Relaxed structures: Fm-3m LiF(100) on Pm-3m SrTiO3(100)

2 cells of LiF(100) on 1 of SrTiO3(100), with [010] along [010]; the film is strained by −1.6% and −1.6% in the plane and +1.4% along its normal. The learned potential PET-MAD placed the film on the substrate, for up to three pairs of terminations. DFT then relaxed up to 6 Å on each side of the interface, with the rest of the substrate held and the rest of the film rigid, and the same atoms of each slab alone.

The interface (18 F, 18 Li, 15 O, 5 Sr and 5 Ti atoms), relaxed in r2SCAN+rVV10:
61
Lattice="3.902 0 0 0 3.902 0 0 0 50.4" pbc="T T F"
O 1.948 1.948 7.27
Sr 0.004 0.002 7.478
O 3.901 1.949 9.216
Ti 1.952 1.952 9.17
O 1.95 3.9 9.215
Sr 0.002 0.001 11.224
O 1.95 1.949 11.181
O 1.951 0 13.116
O 0 1.951 13.116
Ti 1.951 1.951 13.116
Sr 0 0 15.067
O 1.951 1.951 15.067
O 1.951 0 17.018
O 0 1.951 17.018
Ti 1.951 1.951 17.018
Sr 0 0 18.969
O 1.951 1.951 18.969
O 1.965 0.011 20.913
Ti 1.924 1.928 20.902
O 0.013 1.962 20.913
O 1.967 1.967 22.864
Sr 3.878 3.881 22.949
Ti 1.902 1.905 24.729
O 1.972 0.03 24.793
O 0.028 1.974 24.793
F 1.969 1.972 26.837
Li 1.974 0.015 26.945
Li 0.012 1.979 26.944
F 0.021 0.025 27.112
Li 0.02 0.025 28.992
F 1.971 0.024 29.022
F 0.019 1.976 29.022
Li 1.969 1.975 29.086
F 0.021 0.027 31.042
Li 1.972 0.026 31.039
Li 0.02 1.976 31.038
F 1.971 1.977 31.039
Li 0.021 0.028 33.046
F 1.972 0.028 33.046
F 0.021 1.979 33.046
Li 1.972 1.979 33.046
F 0.021 0.028 35.056
Li 1.972 0.028 35.056
Li 0.021 1.979 35.056
F 1.972 1.979 35.056
Li 0.021 0.028 37.066
F 1.972 0.028 37.066
F 0.021 1.979 37.066
Li 1.972 1.979 37.066
F 0.021 0.028 39.075
Li 1.972 0.028 39.075
Li 0.021 1.979 39.075
F 1.972 1.979 39.075
Li 0.025 0.028 41.097
F 1.974 0.028 41.089
F 0.023 1.978 41.089
Li 1.976 1.979 41.097
F 0.024 0.028 43.135
Li 1.975 0.026 43.053
Li 0.024 1.977 43.053
F 1.975 1.979 43.135

The strained slab of Fm-3m LiF(100) alone (18 F and 18 Li atoms), relaxed in r2SCAN+rVV10:
36
Lattice="3.902 0 0 0 3.902 0 0 0 30.24" pbc="T T F"
F 0.027 0.034 7.055
Li 1.978 0.032 7.114
Li 0.027 1.983 7.113
F 1.978 1.985 7.054
Li 0.027 0.033 9.075
F 1.977 0.034 9.088
F 0.027 1.985 9.088
Li 1.977 1.984 9.078
F 0.026 0.035 11.1
Li 1.975 0.033 11.102
Li 0.025 1.985 11.098
F 1.977 1.986 11.1
Li 0.025 0.035 13.113
F 1.976 0.035 13.113
F 0.025 1.986 13.113
Li 1.976 1.986 13.113
F 0.025 0.035 15.123
Li 1.976 0.035 15.123
Li 0.025 1.986 15.123
F 1.976 1.986 15.123
Li 0.025 0.035 17.132
F 1.976 0.035 17.132
F 0.025 1.986 17.132
Li 1.976 1.986 17.132
F 0.025 0.035 19.142
Li 1.976 0.035 19.142
Li 0.025 1.986 19.142
F 1.976 1.986 19.142
Li 0.029 0.035 21.164
F 1.978 0.035 21.156
F 0.027 1.986 21.156
Li 1.98 1.986 21.164
Li 1.979 0.033 23.12
Li 0.028 1.984 23.12
F 0.028 0.035 23.202
F 1.978 1.986 23.202

The interface (18 F, 18 Li, 15 O, 5 Sr and 5 Ti atoms), relaxed in r2SCAN+rVV10:
61
Lattice="3.902 0 0 0 3.902 0 0 0 50.4" pbc="T T F"
O 1.989 0.035 7.129
O 0.046 1.979 7.135
Ti 1.89 1.905 7.223
Sr 3.867 3.886 8.963
O 1.97 1.957 9.063
O 1.979 0.001 11.014
Ti 1.908 1.948 11.031
O 0.022 1.952 11.014
Sr 0 0 12.953
O 1.951 1.951 12.953
O 1.951 0 14.904
O 0 1.951 14.904
Ti 1.951 1.951 14.904
Sr 0 0 16.855
O 1.951 1.951 16.855
O 1.951 0 18.806
O 0 1.951 18.806
Ti 1.951 1.951 18.806
Sr 0.003 0 20.711
O 1.948 1.953 20.748
O 1.948 0.002 22.706
Ti 1.959 1.95 22.741
O 3.898 1.952 22.706
Sr 0.012 3.898 24.476
O 1.939 1.958 24.649
Li 1.922 1.972 26.581
F 1.908 0.026 27
F 3.867 1.983 27
Li 3.859 0.03 27.375
Li 1.908 0.03 29.164
F 3.86 0.032 29.182
F 1.91 1.982 29.191
Li 3.862 1.983 29.164
F 1.908 0.033 31.195
Li 3.859 0.033 31.216
Li 1.908 1.983 31.182
F 3.859 1.984 31.195
Li 1.907 0.034 33.212
F 3.858 0.034 33.212
F 1.907 1.985 33.212
Li 3.858 1.985 33.212
F 1.907 0.034 35.222
Li 3.858 0.034 35.222
Li 1.907 1.985 35.222
F 3.858 1.985 35.222
Li 1.907 0.034 37.232
F 3.858 0.034 37.232
F 1.907 1.985 37.232
Li 3.858 1.985 37.232
F 1.907 0.034 39.242
Li 3.858 0.034 39.242
Li 1.907 1.985 39.242
F 3.858 1.985 39.242
Li 1.911 0.034 41.263
F 3.86 0.034 41.255
F 1.909 1.985 41.255
Li 3.862 1.985 41.263
Li 3.861 0.032 43.219
Li 1.91 1.983 43.219
F 1.91 0.034 43.301
F 3.861 1.985 43.301
